Relaxed crystal structures

Ca4Au5Ge3 (P-6m2), relaxed in r2SCAN:
{"group": "P-6m2", "cell": {"a": 9.083, "c": 3.648}, "sites": [["Au", "1a", 0, 0, 0], ["Au", "1e", "2/3", "1/3", 0], ["Au", "3j", 0.1766, 0.8234, 0], ["Ge", "3j", 0.5035, 0.4965, 0], ["Ca", "1d", "1/3", "2/3", 0.5], ["Ca", "3k", 0.8373, 0.1627, 0.5]]}

NbCuGe (Pnma), relaxed in r2SCAN:
{"group": "Pnma", "cell": {"a": 6.381, "b": 3.736, "c": 7.411}, "sites": [["Nb", "4c", 0.0159, 0.25, 0.6652], ["Cu", "4c", 0.1584, 0.25, 0.0723], ["Ge", "4c", 0.783, 0.25, 0.1216]]}
